Relaxed point defects in HoIrSi3 (I4mm)

Each is one defect in a periodic cell, named by the atoms that it adds and removes. Nearby atoms may have rearranged, and its site needn't be the most stable one. Unless it was free, the lattice is the bulk crystal's, which may come from another functional.

One interstitial H atom (HHo2Ir2Si6), relaxed in r2SCAN with the lattice free:
11
Lattice="0.1841 -0.0082 -9.7013 -1.866 2.0579 -14.5113 4.3127 4.1693 -0.0739" pbc="T T T"
Ir -1.68 2.036 -20.874
Ho 0.504 4.047 -19.428
Si -0.07 2.039 -17.004
Ir 0.404 4.103 -16.079
Si 0.502 4.103 -13.768
Si 0.273 2.157 -12.259
Si 2.516 4.127 -12.343
Ho 0.23 0.041 -9.636
H 0.668 2.042 -8.707
Si 2.336 3.993 -7.445
Si 4.298 4.152 -4.123
